Relaxed surfaces of K2NiP (P-6m2)

Miller indices refer to the conventional cell with roughly a = 5.6 Å, c = 4.2 Å. A slab's termination, or an adsorbate's site, needn't be the most stable one. Unless it was free, the lattice is the bulk crystal's, which may come from another functional.

A (10-10) slab (6 K, 3 Ni and 3 P atoms), relaxed in r2SCAN with the first 4 atoms held:
12
Lattice="4.1408 0 0 0 5.6093 0 0 0 28.5142" pbc="T T F"
K 2.07 0 12.638
Ni 0 2.805 14.257
P 2.07 2.805 14.257
K 0 0 15.876
K 2.07 2.805 7.807
Ni 0 0 9.34
P 2.07 0 9.399
K 0 2.805 11.032
K 2.07 2.805 17.479
Ni 0 0 19.132
P 2.07 0 19.206
K 0 2.805 20.616

A (21-30) slab (14 K, 7 Ni and 7 P atoms), relaxed in r2SCAN with the first 10 atoms held:
28
Lattice="4.1408 0 0 0 14.8409 0 0 0 27.8006" pbc="T T F"
Ni 0 4.24 12.064
P 2.07 4.24 12.064
K 0 1.06 12.676
K 2.07 12.721 13.288
Ni 0 9.541 13.9
P 2.07 9.541 13.9
K 0 6.36 14.512
K 2.07 3.18 15.124
Ni 0 0 15.736
P 2.07 0 15.736
K 2.07 11.741 7.797
Ni 0 8.737 8.601
P 2.07 8.662 8.585
K 0 5.757 8.895
K 2.07 1.957 9.593
Ni 0 13.8 10.234
P 2.07 13.754 10.286
K 0 10.689 10.943
K 2.07 7.451 11.54
K 0 11.604 16.259
K 2.07 8.381 16.839
Ni 0 5.319 17.527
P 2.07 5.275 17.612
K 0 2.38 18.155
K 2.07 13.449 18.862
Ni 0 10.435 19.184
P 2.07 10.357 19.252
K 0 7.41 19.899

A (11-20) slab (12 K, 6 Ni and 6 P atoms), relaxed in r2SCAN with the first 8 atoms held:
24
Lattice="4.1408 0 0 0 9.7156 0 0 0 29.5833" pbc="T T F"
K 0 0 13.389
Ni 0 3.239 13.389
P 2.07 3.239 13.389
K 2.07 6.477 13.389
K 2.07 1.619 16.194
K 0 4.858 16.194
Ni 0 8.096 16.194
P 2.07 8.096 16.194
K 2.07 6.179 7.693
K 0 0.324 7.784
P 2.07 3.135 7.951
Ni 0 3.264 7.99
P 2.07 8.044 10.382
Ni 0 8.065 10.355
K 2.07 1.563 10.687
K 0 4.854 10.654
K 2.07 6.421 18.896
K 0 9.712 18.929
Ni 0 3.207 19.228
P 2.07 3.186 19.202
P 2.07 7.993 21.632
Ni 0 8.121 21.594
K 0 5.182 21.799
K 2.07 1.322 21.89
